Relaxed surfaces of Zr3O3N2 (P-1)

Miller indices refer to the conventional cell with roughly a = 5.4 Å, b = 8.2 Å, c = 5.6 Å, alpha = 100.5°, beta = 74.3°, gamma = 77.6°. A slab's termination, or an adsorbate's site, needn't be the most stable one. Unless it was free, the lattice is the bulk crystal's, which may come from another functional.

A (1-10) slab (12 N, 18 O and 18 Zr atoms), relaxed in PBEsol:
48
Lattice="5.641 0 0 -0.119 10.6891 0 0 0 24.6979" pbc="T T F"
O 4.23 2.82 7.613
N 4.103 9.782 7.572
N 3.637 6.225 7.741
Zr 3.285 0.852 8.121
O 1.757 2.362 8.233
Zr 2.936 4.355 8.206
Zr 2.868 8.248 8.184
O 0.845 7.812 8.441
O 1.02 4.79 8.75
O 1.764 10.207 8.815
Zr 5.261 6.347 9.043
Zr 0.054 2.835 9.121
Zr 5.464 9.691 9.214
N 4.633 0.978 9.588
O 4.203 4.445 9.773
N 4.087 8.028 9.773
N 0.283 2.751 11.229
O 0.156 6.361 11.211
N 5.375 9.804 11.39
Zr 4.562 1.112 11.735
Zr 4.398 7.938 11.819
Zr 4.755 4.443 11.891
O 2.608 0.674 12.198
O 3.397 5.984 12.233
O 3.483 3.02 12.5
O 2.574 8.399 12.465
Zr 1.216 9.94 12.807
Zr 1.573 6.444 12.879
Zr 1.529 2.582 12.962
N 0.596 4.579 13.308
N 0.166 0.943 13.468
O 0.175 8.021 13.487
N 1.885 6.354 14.925
O 1.768 9.938 14.925
N 1.457 2.715 15.11
Zr 0.507 4.691 15.483
Zr 0.395 0.859 15.577
Zr 0.71 8.036 15.654
O 4.207 4.176 15.883
O 4.951 9.592 15.948
O 5.127 6.571 16.257
O 4.334 1.332 16.465
Zr 3.104 6.135 16.514
Zr 3.036 10.028 16.492
Zr 2.805 2.842 16.576
N 2.334 8.157 16.957
O 1.861 0.873 17.085
N 1.868 4.601 17.126

A (12-1) slab (16 N, 24 O and 24 Zr atoms), relaxed in PBEsol:
64
Lattice="8.6333 0 0 -0.3169 8.814 0 0 0 26.3408" pbc="T T F"
O 6.826 4.636 7.503
O 7.212 1.219 8.083
O 3.948 1.479 8.093
N 1.474 4.385 8.139
N 4.32 7.08 8.149
Zr 8.254 3.504 8.397
Zr 5.394 0.188 8.463
Zr 5.783 5.67 8.825
Zr 2.57 6.078 8.798
Zr 2.795 2.88 8.943
Zr 0.071 0.155 9.127
O 1.209 7.592 9.209
N 4.06 4.569 9.284
O 6.77 7.553 9.311
N 0.914 2.01 9.467
O 7.466 4.363 9.982
O 5.343 0.394 10.451
O 2.391 6.001 10.951
N 3.017 2.766 11.099
O 5.578 5.9 11.129
N 8.588 0.097 11.189
Zr 3.874 4.642 11.388
Zr 6.504 7.793 11.429
Zr 1.159 1.843 11.619
Zr 1.12 7.408 11.764
Zr 4.374 1.342 11.946
Zr 7.178 4.599 11.989
N 2.627 0.292 12.157
O 5.461 3.281 12.251
O 0.067 3.369 12.421
N 7.912 6.499 12.411
O 5.527 8.749 12.897
O 3.771 4.967 13.443
O 0.914 1.534 13.919
N 1.385 7.217 13.929
O 4.154 1.621 14.09
N 6.987 4.61 14.184
Zr 2.436 0.304 14.351
Zr 5.241 3.56 14.395
Zr 8.177 6.309 14.576
Zr 8.455 3.059 14.722
Zr 2.793 5.923 14.912
Zr 5.74 0.26 14.953
N 6.597 2.136 15.242
N 1.027 4.805 15.152
O 3.72 7.816 15.212
O 6.907 7.715 15.389
O 4.271 4.508 15.89
O 2.148 0.54 16.359
N 0.067 2.892 16.874
O 2.527 6.163 17.03
N 5.554 0.333 17.056
O 8.089 6.124 17.132
Zr 0.91 4.747 17.213
Zr 6.82 2.022 17.398
Zr 6.728 7.638 17.542
Zr 3.514 8.046 17.516
Zr 1.361 1.398 17.943
Zr 4.221 4.714 17.878
N 8.14 0.517 18.202
O 5.666 3.424 18.248
N 4.978 6.636 18.192
O 2.403 3.684 18.258
O 2.789 0.266 18.838

A (1-11) slab (12 N, 18 O and 18 Zr atoms), relaxed in PBEsol:
48
Lattice="6.641 0 0 0.7792 8.9392 0 0 0 24.8566" pbc="T T F"
N 1.944 2.212 7.535
N 6.967 5.537 7.701
O 4.628 8.233 7.721
Zr 3.799 1.44 8.033
O 5.83 0.875 8.11
Zr 1.926 4.271 8.123
O 4.359 3.332 8.228
Zr 6.597 7.532 8.21
O 3.318 5.574 8.929
O 1.718 8.181 9.009
Zr 0.844 1.435 9.06
Zr 5.539 4.709 9.128
Zr 3.619 7.493 9.388
N 0.715 3.546 9.578
O 2.929 0.915 9.764
N 5.664 6.794 9.798
O 0.679 1.414 11.349
N 5.327 4.399 11.26
N 3.676 7.678 11.489
Zr 0.682 3.668 11.674
Zr 2.7 0.827 11.949
Zr 5.507 6.497 11.895
O 1.058 5.597 12.03
O 2.553 3.043 12.27
O 4.494 1.428 12.586
O 6.768 7.813 12.826
Zr 4.347 3.644 12.908
Zr 2.319 6.913 12.961
Zr 6.365 0.803 13.182
N 4.15 5.732 13.368
O 6.368 3.057 13.508
N 1.719 0.072 13.597
O 4.118 3.555 15.093
N 2.162 6.616 15.059
N 6.332 0.924 15.278
Zr 4.207 5.917 15.469
Zr 2.287 8.701 15.728
Zr 6.203 3.035 15.796
O 6.108 5.229 15.848
O 4.508 7.836 15.928
O 2.688 1.139 16.629
Zr 1.229 5.878 16.646
Zr 5.121 0.2 16.733
O 1.217 3.595 16.747
Zr 3.248 3.031 16.823
O 3.198 5.177 17.136
N 0.859 7.873 17.156
N 5.103 2.259 17.321

A (010) slab (8 N, 12 O and 12 Zr atoms), relaxed in PBEsol:
32
Lattice="5.3967 0 0 1.5604 5.4209 0 0 0 30.0636" pbc="T T F"
O 2.88 4.548 7.452
O 4.44 1.366 8.055
Zr 4.06 3.271 8.421
Zr 1.633 5.263 8.832
N 5.472 4.108 9.706
N 2.792 3.561 9.915
O 0.982 0.854 10.301
Zr 1.345 2.732 11.081
Zr 3.964 4.716 11.273
O 2.802 1.191 12.002
N 5.217 3.381 12.454
N 2.505 3.892 12.606
Zr 3.707 2.295 13.408
Zr 6.484 4.092 14.075
O 4.658 0.644 14.227
O 2.106 2.324 14.875
O 4.851 3.097 15.189
O 2.299 4.777 15.836
Zr 0.474 1.329 15.989
Zr 3.25 3.126 16.656
N 4.452 1.529 17.458
N 1.741 2.039 17.61
O 4.155 4.23 18.062
Zr 2.993 0.705 18.79
Zr 5.612 2.689 18.983
O 5.975 4.567 19.762
N 4.165 1.86 20.149
N 1.485 1.313 20.358
Zr 5.324 0.158 21.231
Zr 2.898 2.15 21.643
O 2.517 4.055 22.009
O 4.077 0.873 22.611
